Relaxed structures from a DFT study of an O vacancy near the interface of amorphous Al2O3 on amorphous SiO2

They can include metastable forms and reference structures, such as a clean host or a free molecule. Learned potentials proposed many of the starting structures, and made any amorphous part.

A periodic cell (Al104O295Si70, charge +2), relaxed in HSE06:
469
Lattice="11 11 0 -11 11 0 0 0 24.3453" pbc="T T T"
Al 2.395 19.354 0.046
O 2.78 6.326 0.178
Si -3.868 7.377 0.249
Si 7.066 7.354 0.227
Al 5.354 11.918 0.217
Al -5.747 12.012 0.219
Al 2.506 13.806 0.197
O 2.893 17.236 0.209
Al 2.557 2.997 0.258
Al 2.159 8.155 0.337
O -6.796 8.606 0.355
O 1.054 12.876 0.444
Si -2.175 16.085 0.409
O 1.152 1.976 0.547
Si -2.06 5.112 0.455
O 3.982 8.758 0.471
O -8.561 10.208 0.629
O 4.08 13.067 0.621
Al -5.112 15.733 0.63
Al 6.007 15.75 0.607
O -6.949 13.221 0.749
Al -10.003 11.206 0.78
O 1.554 9.727 0.867
Al 0.474 11.168 0.85
Al -0.46 13.747 0.874
Al -0.388 2.817 0.962
O -3.435 15.297 1.126
O -1.506 1.574 1.234
O -3.321 4.348 1.182
O -4.919 6.484 1.16
O 6.045 6.482 1.19
O 8.048 8.265 1.209
O -1.388 12.331 1.246
Al -1.18 18.684 1.219
Al -1.165 7.758 1.279
O -2.923 8.258 1.268
O -1.331 6.013 1.639
O -1.506 16.969 1.631
O 2.668 4.098 1.683
Al -7.109 9.879 1.651
O 1.844 18.902 1.674
O -5.863 11.102 1.756
O 5.274 11.075 1.807
O 2.642 14.691 1.785
O 1.716 7.556 1.94
Al 2.38 17.22 1.925
Al 2.388 5.916 2.024
Al 4.443 9.528 2.031
O 5.465 15.054 2.107
Al 4.16 13.931 2.238
O -5.6 15.15 2.206
O -0.103 14.496 2.422
O 0.013 3.626 2.492
O -10.337 10.775 2.504
Al -7.021 14.198 2.544
O -0.564 8.636 2.583
Al -2.459 12.201 2.603
Al 8.554 12.254 2.596
O -0.525 19.48 2.587
Al 1.257 9.213 2.686
O 0.536 10.936 2.651
O 5.736 8.475 2.768
Al -3.621 9.077 2.833
Al 7.455 9.084 2.784
O -3.506 10.806 2.753
O 7.574 10.813 2.846
Al -5.575 6.737 2.895
Al 5.442 6.66 2.906
O -5.238 8.434 2.895
O 1.154 16.493 2.948
Al 1.267 20.086 2.861
Al -3.848 4.099 3.029
O -3.898 13.23 3.039
Al -3.876 15.061 3.007
Al -0.713 16.097 2.991
Al -0.656 5.188 3.077
O 3.742 6.34 3.17
O -7.924 9.758 3.203
O 3.156 9.802 3.155
Al -5.078 11.831 3.231
O 7.143 13.258 3.153
Al 1.51 14.665 3.212
O 3.686 17.388 3.173
Al 5.958 11.877 3.318
O 1.327 5.422 3.519
O -2.206 4.367 3.74
O -6.544 12.9 3.669
O 4.44 12.967 3.674
O -2.264 15.341 3.692
Al 1.243 3.586 3.819
Al 0.364 0.708 3.942
O -4.604 5.612 3.922
O -1.293 1.365 3.954
Al 0.29 11.923 4.034
O -1.457 12.351 4.046
O 1.659 13.015 3.954
O -4.582 16.638 3.961
O 1.658 1.87 4.063
O 8.308 8.315 4.067
O -2.655 8.431 4.117
O 3.024 3.854 4.268
O -0.931 6.382 4.293
Al -0.808 8.117 4.321
O -0.889 17.232 4.306
Al -0.831 18.95 4.325
O 2.787 15.065 4.428
O 0.959 8.649 4.461
O 0.965 19.466 4.5
Al 2.932 5.68 4.699
Al -7.095 10.177 4.688
Al 3.805 10.323 4.708
O -5.423 10.764 4.663
O 5.533 10.792 4.679
Al 3.041 16.745 4.792
Al 3.144 13.344 5.017
Al -7.708 13.17 5.06
Al -1.5 2.442 5.332
O 0.016 3.458 5.297
Al -1.928 16.185 5.349
Al -1.895 5.292 5.359
O -10.71 10.785 5.47
Al -1.644 13.357 5.48
O -0.149 14.242 5.452
O -7.448 8.732 5.65
O 3.541 8.831 5.622
O 0.201 10.941 5.553
O 2.961 11.547 5.635
O -7.933 11.421 5.654
O 4.333 5.64 5.769
Al -4.787 5.961 5.758
Al -3.128 8.249 5.824
Al 7.873 8.204 5.805
O 4.423 16.696 5.817
Al -4.833 16.941 5.769
Al 1.846 8.341 5.906
O -3.025 6.424 6.048
O -3.032 17.392 6.049
Al 1.852 19.286 5.977
O -2.467 3.686 6.118
O 1.981 6.604 6.11
O 6.057 7.736 6.117
O 7.993 10.046 6.072
O -2.671 14.655 6.074
O 1.995 17.549 6.126
O -1.185 19.331 6.144
O -4.913 7.745 6.163
O -1.171 8.38 6.201
O -3.041 10.053 6.162
Al -4.517 11.031 6.229
Al 6.522 11.026 6.209
Al 9.706 10.441 6.413
Al -1.329 10.447 6.503
O 6.676 12.677 6.512
Al -9.371 11.096 6.612
Al 1.572 11.143 6.639
O 9.634 12.29 6.643
O -4.505 12.685 6.557
O -0.678 5.547 6.691
O -7.483 13.928 6.697
O 3.544 13.955 6.699
O -0.722 16.461 6.696
O -1.585 12.243 6.827
Al -6.278 8.513 6.937
Al 4.71 8.552 6.886
Al -0.024 3.992 7.011
Al -0.026 14.923 7.029
O -4.941 15.607 7.025
O 6.136 15.559 6.957
Al 7.188 14.171 7.125
Al -3.943 14.168 7.153
Al 4.303 4.551 7.255
O -5.418 10.002 7.278
O 5.62 10.004 7.253
Al 4.374 15.533 7.261
O -9.309 9.467 7.378
O 1.682 9.492 7.351
O 1.563 4.253 7.642
Al -1.157 6.964 7.624
Al -1.201 17.884 7.597
O 1.299 1.44 7.683
O 1.262 12.461 7.739
O 1.551 15.224 7.667
Al 1.854 5.979 7.816
Al 1.861 16.925 7.858
O -0.869 10.493 8.234
O 10.082 10.525 8.15
Al 2.514 13.808 8.237
Al -0.455 1.33 8.304
Al 2.514 2.809 8.255
O -0.834 3.134 8.347
O 3.546 5.891 8.325
O 3.579 16.877 8.309
Al -0.506 12.331 8.363
O -0.871 14.129 8.394
O 0.461 17.945 8.43
O 0.475 6.966 8.472
O 4.001 8.775 8.523
O -2.244 19.127 8.479
O -2.213 8.139 8.553
O -6.989 8.751 8.568
O -2.298 16.704 8.725
O -2.254 5.714 8.75
O -3.673 14.297 8.948
O 7.398 14.308 8.93
Al -8.56 9.374 9.039
Al 2.421 9.379 9.01
Al -5.285 9.624 9.021
Al 5.707 9.612 8.994
O -6.772 14.626 8.976
O 4.297 14.638 8.969
Al 8.926 9.717 9.197
Al -1.989 4.064 9.332
Al -2.061 9.728 9.273
O 7.317 10.391 9.313
Al -2.052 15.058 9.324
Al -3.234 7.008 9.422
O -3.676 10.401 9.354
Al -3.261 18.01 9.379
O -4.759 7.927 9.631
O 6.217 7.918 9.598
O -5.941 11.133 9.737
O 5.059 11.127 9.702
Al -5.192 14.648 9.844
Al 5.874 14.667 9.819
O 1.922 2.723 9.936
O 1.965 13.737 9.932
O -8.574 10.857 9.976
O 2.424 10.857 9.963
O -0.16 1.044 10.146
Al 3.713 5.345 10.119
Al 3.761 16.341 10.098
O 1.787 16.455 10.113
O 1.767 5.447 10.174
Al 0.692 6.872 10.248
O -0.167 12.057 10.201
Al 0.69 17.867 10.204
O 1.903 8.208 10.312
O 1.903 19.193 10.31
O -5.396 16.291 10.392
O 5.66 16.311 10.373
Al -4.333 11.656 10.54
Al 6.672 11.65 10.501
O 9.543 9.875 10.789
Al -9.424 12.235 10.817
Al 1.59 12.252 10.794
O -1.199 4.162 10.882
O -1.478 9.895 10.885
O -2.709 12.242 10.943
O 8.299 12.225 10.891
O -1.298 15.176 10.882
O 4.01 6.875 11.119
Al -6.979 10.828 11.12
Al 4.025 10.83 11.085
O -5.082 13.418 11.128
O 5.937 13.427 11.092
O -3.218 17.745 11.105
O 4.02 17.857 11.122
O -0.676 18.252 11.123
O -3.197 6.768 11.154
Al -5.125 6.979 11.222
Al 5.867 6.972 11.201
O -0.655 7.267 11.208
Si -1.348 11.444 11.228
Si 9.658 11.417 11.165
Al 1.566 14.979 11.247
Al 1.524 3.952 11.273
Si 2.944 7.99 11.619
Si 2.944 18.969 11.62
O 3.319 4.142 11.697
O 3.352 15.178 11.67
O -7.29 9.306 11.856
O 3.687 9.337 11.876
O 5.814 10.933 11.926
O -5.192 10.919 11.961
O 3.11 12.007 12.034
O -7.936 11.951 12.094
Si -1.933 18.097 12.091
O 0.939 2.363 12.187
O -3.391 3.997 12.216
Si -1.924 7.078 12.162
O 0.965 13.404 12.169
O -3.442 15.012 12.307
Si -1.809 4.29 12.377
Si -1.864 15.331 12.383
O 0.92 15.992 12.543
O 0.908 4.959 12.595
Si -4.578 13.962 12.631
Si 6.448 13.985 12.585
O 10.187 11.615 12.679
O -0.805 11.676 12.737
O 2.022 7.38 12.781
O -4.97 7.751 12.803
O 6.042 7.793 12.751
O 2.017 18.394 12.79
O -1.72 5.747 13.05
O -1.743 16.797 13.024
O -2.384 19.311 13.046
O -2.4 8.232 13.195
Si -0.222 1.992 13.298
Si 3.69 4.003 13.292
Si -0.202 13.084 13.273
O 5.33 14.9 13.319
Si 3.725 15.058 13.266
O -1.265 3.19 13.394
O -1.258 14.256 13.395
O -5.712 14.841 13.371
Si 1.664 5.979 13.546
Si -4.914 11.241 13.518
Si 6.116 11.263 13.479
O -4.149 12.684 13.534
O 6.865 12.713 13.495
Si 1.63 16.996 13.552
Si 7.135 8.446 13.725
Si -7.773 12.085 13.727
Si 3.29 12.136 13.653
Si -3.914 8.405 13.809
O -7.909 13.671 14.016
O 3.148 13.707 13.982
O 3.054 16.313 14.042
O 3.066 5.293 14.059
O -4.102 10.009 14.138
O 6.921 10.036 14.093
O -6.353 11.486 14.206
O 4.677 11.512 14.172
O 2.161 11.244 14.389
O -8.87 11.196 14.496
O 0.632 17.391 14.742
O 0.133 1.716 14.839
O 0.697 6.414 14.76
O 0.205 12.855 14.821
O 7.177 7.732 15.175
O -3.956 7.732 15.289
Si 1.122 11.744 15.494
Si -9.95 11.647 15.616
O 0.224 10.443 15.946
Si 0.047 6.421 16.198
Si -0.089 17.549 16.161
O 0.243 21.413 16.227
O -1.206 5.444 16.438
O -1.306 16.503 16.418
O -0.694 19.033 16.395
O -0.522 7.961 16.498
Si 6.816 7.86 16.726
Si -0.564 9.461 16.84
O 1.843 12.295 16.789
O -9.186 12.388 16.805
O 5.243 7.406 16.852
Si -4.141 7.806 16.879
O 7.039 9.411 17.241
O 1.164 6.183 17.294
O -5.609 7.302 17.298
O -3.792 9.376 17.337
O 1.06 17.302 17.257
Si -0.349 20.341 17.277
O -3.409 17.688 17.544
O -3.191 6.701 17.581
O -2.81 12.15 17.58
O 8.125 12.171 17.615
O 1.652 14.771 17.604
O 2.76 8.291 17.672
Si -2.283 16.537 17.717
O 1.92 3.767 17.778
Si -2.153 5.488 17.77
Si 4.087 7.3 17.928
O -2.892 15.002 17.875
O -2.779 3.989 17.97
O -7.819 8.319 17.955
O -1.445 9.997 18.014
O 9.382 9.947 18.055
Si -3.013 10.593 18.104
Si 7.901 10.564 18.051
Si 1.819 13.259 18.07
Si 1.951 2.214 18.155
Si 1.781 16.261 18.224
Si 1.966 5.263 18.326
O 3.495 5.838 18.323
Si -6.822 7.097 18.324
O 3.344 16.696 18.268
Si -3.049 13.521 18.528
O 0.66 19.926 18.457
Si 8.018 13.492 18.611
O -7.626 12.888 18.845
O 3.217 13.068 18.86
O -1.216 6.034 18.989
Si -8.853 8.937 19.027
O -1.403 17.051 18.985
Si 3.035 8.937 19.148
O 2.783 10.496 19.114
O 0.659 12.709 19.073
O -4.544 13.203 19.101
O 0.808 1.775 19.234
O 4.495 8.191 19.274
O -8.47 10.458 19.309
O 6.54 13.299 19.276
O 7.155 10.733 19.492
O -3.65 10.764 19.578
O 0.993 16.225 19.649
O 1.174 5.287 19.748
O -2.04 13.464 19.807
O -1.926 2.392 19.859
O -6.306 7.207 19.869
Si -7.661 11.687 19.927
Si 3.281 11.834 19.894
O -6.154 11.23 20.143
Si -4.708 11.918 20.094
Si 6.314 11.951 20.17
Si -0.31 5.688 20.283
O 2.161 8.256 20.345
O 4.767 11.55 20.321
Si -0.436 16.737 20.253
O 2.318 19.04 20.367
Si 0.642 12.353 20.667
Si 0.844 1.381 20.823
O -0.328 11.107 20.982
O -1.231 4.646 21.07
Si -7.349 7.462 21.095
O 2.199 12.078 21.087
O -1.341 15.691 21.086
O 0.007 0.077 21.245
Si -1.411 3.076 21.248
O -8.568 12.197 21.196
Si -1.495 14.119 21.2
O -0.039 6.795 21.422
O -0.096 17.839 21.351
O 0.005 13.572 21.495
O 0.078 2.553 21.627
O -4.511 12.432 21.581
Si 2.775 7.755 21.737
O 6.694 12.227 21.678
O 3.154 6.213 21.937
O 3.386 17.126 21.951
O -6.701 8.587 22.063
O -1.101 8.979 22.056
O 4.038 8.643 22.171
O -1.06 19.992 22.185
O -2.459 2.833 22.449
Si -1.05 10.575 22.353
O -2.48 13.752 22.416
Si 10.184 10.533 22.548
Si -0.083 7.876 22.589
O -2.547 11.131 22.591
Si -0.01 18.834 22.613
O 1.592 8.182 22.846
O 8.764 11.25 22.793
Si -3.425 12.482 22.761
Si 7.738 12.48 22.859
O 1.512 19.268 22.936
O 2.485 3.999 23.227
Si 3.349 5.337 23.305
O 2.549 14.943 23.274
Si 3.451 16.267 23.322
Si -5.951 9.124 23.363
Si 4.866 9.133 23.447
O -5.92 10.701 23.433
O 5.047 10.687 23.42
O -4.525 8.336 23.513
O 4.893 4.944 23.614
O 6.259 8.294 23.577
O -0.194 10.802 23.645
O 4.993 15.828 23.61
O -2.897 6.233 23.916
O -3.038 17.19 23.865
O -0.024 21.599 23.927
O -0.547 18.303 24.042
O -0.397 7.538 24.109
O -4.214 12.714 24.142
O 6.872 12.665 24.207
O -0.945 4.132 24.282
O -1.086 15.063 24.253

A periodic cell (Al104O295Si70, charge +1, net moment 1 μB), relaxed in HSE06:
469
Lattice="11 11 0 -11 11 0 0 0 24.3453" pbc="T T T"
Al 2.38 19.356 0.057
Al 2.485 2.982 0.239
O 2.775 6.266 0.196
Si 7.103 7.339 0.182
Al 5.341 11.901 0.185
Al -5.737 12.012 0.193
Al 2.515 13.849 0.182
O 2.875 17.262 0.219
Si -3.861 7.406 0.274
Al 2.383 8.161 0.271
O 4.214 8.501 0.386
O -6.814 8.627 0.372
O 1.094 12.845 0.426
Si -2.122 16.069 0.396
O 1.091 1.968 0.522
Si -2.088 5.125 0.453
O -8.598 10.222 0.621
O 4.085 13.093 0.565
Al -5.047 15.753 0.571
Al 5.983 15.783 0.611
O -6.993 13.194 0.679
O 2.376 9.955 0.785
Al 1 11.085 0.815
Al -10.057 11.199 0.763
Al -0.468 13.713 0.862
Al -0.453 2.802 0.951
O 6.062 6.485 1.144
O -3.391 15.294 1.115
O -3.351 4.35 1.165
O -4.918 6.51 1.177
O 8.03 8.259 1.201
O -1.587 12.481 1.186
O 9.444 12.543 1.209
Al -1.201 18.7 1.225
Al -1.153 7.764 1.301
O -2.904 8.289 1.287
Al -7.147 9.927 1.64
O -1.468 16.969 1.616
O 2.648 4.03 1.719
O -1.387 6.021 1.653
O 1.832 18.916 1.69
Al 4.102 9.648 1.821
O 5.14 11.093 1.786
O -5.895 11.152 1.766
O 2.635 14.668 1.791
O 1.821 7.684 1.865
Al 2.371 17.24 1.942
Al 2.358 5.917 2.015
O -5.583 15.121 2.11
O 5.438 15.069 2.101
Al 4.162 13.915 2.218
Al -6.954 14.096 2.329
O -0.08 14.49 2.395
O -0.068 3.581 2.486
O -10.374 10.784 2.49
O -0.486 8.557 2.638
O 0.681 10.802 2.551
Al 8.497 12.233 2.571
Al -2.514 12.252 2.584
O -0.537 19.492 2.587
O 5.633 8.502 2.741
Al -3.63 9.104 2.85
Al 7.336 9.068 2.767
O -3.542 10.836 2.782
O 7.487 10.804 2.787
Al 5.389 6.72 2.859
Al -5.584 6.752 2.914
O -5.234 8.446 2.92
Al 1.324 9.088 2.895
Al 1.241 20.103 2.866
Al -3.885 4.084 3.024
Al -3.886 15.095 2.986
Al -0.7 16.088 2.983
O 1.173 16.483 2.976
Al -0.701 5.171 3.065
O 7.087 13.239 3.126
O -3.937 13.261 3.104
O 3.696 6.308 3.182
O -7.948 9.79 3.196
Al 1.499 14.639 3.226
O 3.678 17.39 3.182
O 3.106 9.723 3.265
Al 5.908 11.833 3.287
Al -5.111 11.866 3.258
O 1.202 5.462 3.359
O -2.252 4.333 3.743
O -6.604 12.986 3.653
O 4.417 12.954 3.659
O -2.261 15.337 3.672
Al 1.195 3.612 3.784
Al 0.322 0.732 3.921
O -4.626 5.607 3.924
Al 0.318 11.82 3.934
O 9.643 12.344 3.941
O 1.643 12.959 3.927
O -4.624 16.652 3.899
O 1.617 1.89 4.018
O 8.27 8.342 4.04
O -1.4 12.329 3.967
O -2.652 8.439 4.117
O -0.986 6.34 4.31
O -0.893 17.241 4.282
Al -0.861 18.961 4.309
Al -0.832 8.059 4.369
O 2.767 15.028 4.441
O 2.809 3.943 4.483
O 0.943 19.478 4.502
O 0.959 8.534 4.565
Al -7.14 10.211 4.692
O -5.474 10.812 4.675
O 5.532 10.786 4.694
Al 2.943 5.696 4.77
Al 3.841 10.246 4.761
Al 3.007 16.72 4.787
Al 3.142 13.304 5.009
Al -7.783 13.239 5.054
Al -1.554 2.452 5.302
O -0.047 3.469 5.271
Al -1.908 16.182 5.33
Al -1.936 5.264 5.373
Al -1.595 13.381 5.384
O -0.143 14.347 5.369
O -10.742 10.801 5.452
O 0.217 10.875 5.479
O -7.474 8.758 5.643
O -7.981 11.461 5.634
O 2.969 11.505 5.631
O 3.541 8.775 5.696
Al -4.821 16.939 5.733
O 4.365 5.667 5.787
Al -4.817 5.952 5.759
Al -3.151 8.242 5.824
Al 7.862 8.205 5.783
O 4.395 16.674 5.809
Al 1.854 8.289 6.016
O -2.64 14.639 6.045
O -3.038 17.38 5.989
Al 1.831 19.286 5.975
O -2.522 3.676 6.117
O -3.058 6.419 6.051
O -4.944 7.744 6.143
O 6.073 7.73 6.141
O -3.058 10.058 6.14
O 7.977 10.052 6.069
O 1.983 17.55 6.13
O -1.212 19.325 6.131
O 1.973 6.553 6.169
O -1.203 8.365 6.209
Al -4.534 11.036 6.232
Al 6.504 11.021 6.223
Al 9.679 10.473 6.4
Al -1.342 10.454 6.46
Al -9.405 11.104 6.598
Al 1.56 11.121 6.611
O 9.61 12.31 6.628
O -4.48 12.676 6.588
O 6.637 12.667 6.551
O -0.714 5.53 6.702
O -1.515 12.26 6.729
O -7.446 13.906 6.729
O 3.537 13.927 6.694
O -0.727 16.486 6.695
Al -6.302 8.518 6.924
Al 4.727 8.505 6.945
Al -0.03 3.983 6.991
Al -0.026 14.944 6.989
O -4.916 15.595 6.993
O 6.11 15.56 6.968
Al -3.908 14.169 7.135
Al 7.152 14.166 7.141
Al 4.331 4.545 7.257
O -5.428 9.995 7.271
O 5.609 9.989 7.268
Al 4.35 15.521 7.259
O -9.333 9.478 7.369
O 1.661 9.494 7.385
O 1.554 4.223 7.639
Al -1.181 6.945 7.639
O 1.55 15.222 7.642
Al -1.2 17.91 7.592
O 1.278 1.446 7.672
O 1.25 12.454 7.694
Al 1.851 5.931 7.908
Al 1.853 16.924 7.872
O 10.06 10.544 8.138
Al 2.518 2.796 8.246
O -0.91 10.515 8.194
Al 2.5 13.795 8.223
Al -0.473 1.345 8.295
O -0.854 3.142 8.338
O 3.571 5.889 8.324
Al -0.508 12.34 8.326
O 3.574 16.873 8.308
O -0.873 14.137 8.351
O 0.455 17.963 8.429
O 0.455 6.962 8.478
O -2.234 8.139 8.55
O -2.25 19.144 8.479
O -7.013 8.751 8.553
O 3.993 8.781 8.562
O -2.279 5.718 8.75
O -2.301 16.724 8.714
O -3.647 14.312 8.933
O 7.378 14.307 8.94
Al -8.58 9.379 9.032
Al 2.416 9.392 9.038
Al -5.303 9.616 9.016
Al 5.696 9.635 9.017
O -6.746 14.644 8.989
O 4.281 14.629 8.966
Al 8.915 9.734 9.195
Al -2.008 4.068 9.327
Al -2.076 9.735 9.251
O -3.695 10.396 9.341
O 7.307 10.409 9.329
Al -2.034 15.076 9.303
Al -3.253 7.013 9.427
Al -3.266 18.025 9.376
O -4.781 7.924 9.63
O 6.211 7.933 9.599
O -5.957 11.128 9.726
O 5.049 11.152 9.715
Al -5.159 14.66 9.835
Al 5.852 14.664 9.826
O 1.934 2.724 9.927
O 1.945 13.735 9.914
O -8.589 10.861 9.97
O 2.413 10.874 9.97
O -0.169 1.062 10.138
Al 3.748 5.334 10.112
O 1.767 5.451 10.109
Al 3.747 16.338 10.098
O 1.77 16.457 10.084
O -0.175 12.068 10.166
Al 0.679 17.875 10.206
Al 0.678 6.878 10.258
O 1.894 8.206 10.318
O 1.891 19.199 10.31
O -5.365 16.304 10.387
O 5.638 16.305 10.379
Al -4.343 11.654 10.526
Al 6.661 11.668 10.522
O 9.544 9.89 10.783
Al -9.429 12.242 10.811
Al 1.572 12.261 10.802
O -1.231 4.162 10.879
O -1.472 9.903 10.851
O -2.717 12.241 10.913
O 8.291 12.234 10.914
O -1.272 15.196 10.858
O 4.013 6.866 11.116
Al -6.984 10.832 11.116
Al 4.013 10.85 11.1
O -5.08 13.418 11.107
O 5.926 13.431 11.104
O -3.218 17.771 11.102
O 4 17.856 11.12
O -0.681 18.272 11.128
O -3.217 6.754 11.152
Al -5.141 6.976 11.229
Al 5.87 6.982 11.208
O -0.68 7.269 11.195
Si 9.657 11.431 11.166
Si -1.351 11.453 11.202
Al 1.537 14.982 11.231
Al 1.536 3.964 11.254
Si 2.949 7.986 11.616
Si 2.933 18.975 11.62
O 3.328 4.159 11.672
O 3.323 15.175 11.662
O -7.299 9.312 11.849
O 3.709 9.328 11.842
O 5.796 10.946 11.94
O -5.201 10.928 11.95
O -7.941 11.96 12.083
O 3.066 11.988 12.063
Si -1.939 18.113 12.095
O 0.942 2.385 12.176
O -3.408 3.996 12.248
Si -1.943 7.08 12.16
O 0.945 13.423 12.153
O -3.432 15.008 12.251
Si -1.826 4.293 12.38
Si -1.854 15.337 12.358
O 0.924 5.001 12.55
O 0.899 16.024 12.51
Si -4.566 13.963 12.606
Si 6.425 13.989 12.604
O 10.207 11.624 12.673
O -0.805 11.685 12.704
O 2.029 7.397 12.784
O -4.988 7.758 12.797
O 6.043 7.784 12.769
O 2.008 18.408 12.795
O -1.725 5.75 13.045
O -1.757 16.801 13.012
O -2.39 19.322 13.056
O -2.423 8.242 13.167
Si -0.212 2.007 13.293
Si 3.702 4.022 13.271
Si -0.209 13.083 13.277
O -5.699 14.853 13.34
O 5.299 14.906 13.316
Si 3.692 15.046 13.262
O -1.26 3.197 13.389
O -1.266 14.261 13.374
Si -4.909 11.247 13.509
Si 6.08 11.265 13.499
O -4.139 12.689 13.51
O 6.827 12.717 13.52
Si 1.612 17.003 13.543
Si 1.659 5.996 13.551
Si 7.13 8.449 13.744
Si -7.764 12.104 13.714
Si 3.233 12.116 13.694
Si -3.924 8.404 13.81
O 3.076 5.306 14.034
O -7.901 13.691 13.991
O 3.124 13.701 13.984
O 3.025 16.306 14.031
O -4.12 10.008 14.127
O 6.896 10.038 14.104
O -6.345 11.514 14.194
O 4.638 11.497 14.186
O 2.115 11.233 14.433
O -8.856 11.216 14.489
O 0.615 17.386 14.735
O 0.146 1.729 14.833
O 0.708 6.402 14.768
O 0.203 12.864 14.809
O 7.193 7.743 15.196
O -3.977 7.706 15.268
Si 1.019 11.684 15.534
Si -9.934 11.664 15.614
O 0.082 10.466 15.975
Si 0.045 6.524 16.214
Si -0.077 17.537 16.17
O 0.27 21.415 16.209
O -1.292 16.492 16.436
O -0.668 19.028 16.404
O -1.156 5.46 16.456
O -0.539 8.009 16.478
Si 6.852 7.862 16.755
O 1.771 12.287 16.809
O -9.174 12.408 16.802
O 5.284 7.417 16.899
Si -4.112 7.814 16.866
Si -0.196 9.424 17.199
O 1.087 17.282 17.247
O 1.19 6.223 17.291
O -5.581 7.282 17.293
O -3.811 9.377 17.303
O 7.088 9.414 17.27
Si -0.31 20.345 17.268
O -3.181 6.694 17.572
O 2.807 8.321 17.649
O -2.802 12.146 17.608
O 8.173 12.179 17.611
O 1.646 14.752 17.645
O -3.377 17.679 17.561
Si -2.257 16.522 17.746
O 1.946 3.793 17.775
Si -2.116 5.512 17.762
O -7.788 8.308 17.949
O -2.852 14.989 17.942
O -2.733 3.998 17.965
Si 4.11 7.324 17.956
Si 1.974 2.243 18.149
O -1.443 9.956 18.096
O 9.434 9.959 18.058
Si -2.946 10.543 18.08
Si 7.956 10.576 18.062
Si 1.817 13.229 18.091
Si 1.805 16.248 18.228
Si 1.972 5.297 18.316
O 3.509 5.862 18.344
Si -6.79 7.083 18.313
O 3.368 16.684 18.263
O 0.707 19.942 18.443
Si -2.995 13.485 18.576
Si 8.059 13.509 18.599
O -7.604 12.912 18.84
O 3.257 13.043 18.815
O -1.216 6.051 19.018
Si -8.807 8.956 19.013
O -1.363 17.072 18.991
Si 2.992 8.947 19.144
O 0.827 1.798 19.224
O 2.743 10.504 19.212
O 0.72 12.702 19.184
O -4.465 13.2 19.235
O 4.471 8.217 19.311
O -8.409 10.475 19.28
O 6.575 13.309 19.252
O -3.649 10.694 19.543
O 7.242 10.757 19.518
O 1.182 5.296 19.747
O 1.031 16.247 19.662
O -1.947 13.424 19.832
O -1.905 2.399 19.867
O -6.296 7.197 19.869
Si -7.628 11.713 19.924
Si 3.332 11.852 19.895
Si -4.632 11.846 20.134
O -6.132 11.28 20.207
O 4.827 11.514 20.248
Si 6.357 11.967 20.151
Si -0.295 5.7 20.292
O 2.139 8.22 20.34
Si -0.404 16.742 20.259
O 2.339 19.078 20.369
Si 0.855 1.392 20.807
Si 0.761 12.4 20.784
O -1.209 4.652 21.091
Si -7.338 7.473 21.085
O 2.347 12.209 21.149
O -1.319 15.691 21.072
O 0.008 0.088 21.213
O -8.561 12.201 21.186
Si -1.459 14.122 21.219
Si -1.393 3.083 21.256
O -0.062 11.107 21.273
O -0.067 17.826 21.375
O -0.008 6.784 21.461
O 0.096 2.554 21.633
O 0.04 13.6 21.577
Si 2.808 7.743 21.709
O -4.329 12.176 21.654
O 6.666 12.283 21.672
O 3.17 6.203 21.949
O 3.366 17.147 21.948
O -6.678 8.577 22.071
O 4.087 8.625 22.114
O -1.045 8.984 22.145
O -1.049 19.992 22.13
O -2.494 13.804 22.414
O -2.439 2.823 22.46
Si 10.17 10.534 22.501
Si -0.039 7.848 22.639
Si -0.856 10.539 22.573
Si -0.004 18.852 22.609
O 8.738 11.233 22.729
Si -3.311 12.474 22.847
Si 7.734 12.479 22.845
O 1.654 8.173 22.874
O -2.273 11.232 22.869
O 1.517 19.286 22.938
O 2.471 3.986 23.215
Si 3.36 5.306 23.3
O 2.518 14.987 23.27
Si 3.431 16.303 23.32
O 6.401 8.242 23.416
Si 4.989 9.049 23.37
Si -5.961 9.128 23.377
O 5.098 10.612 23.435
O -5.951 10.702 23.441
O 4.903 4.911 23.587
O -4.522 8.375 23.551
O 4.969 15.863 23.616
O -2.999 17.157 23.849
O -2.909 6.261 23.921
O 0.003 10.474 23.916
O -0.059 21.601 23.893
O -0.556 18.36 24.044
O -0.352 7.492 24.155
O 6.869 12.636 24.2
O -4.217 12.737 24.157
O -1.013 15.074 24.234
O -0.971 4.144 24.286
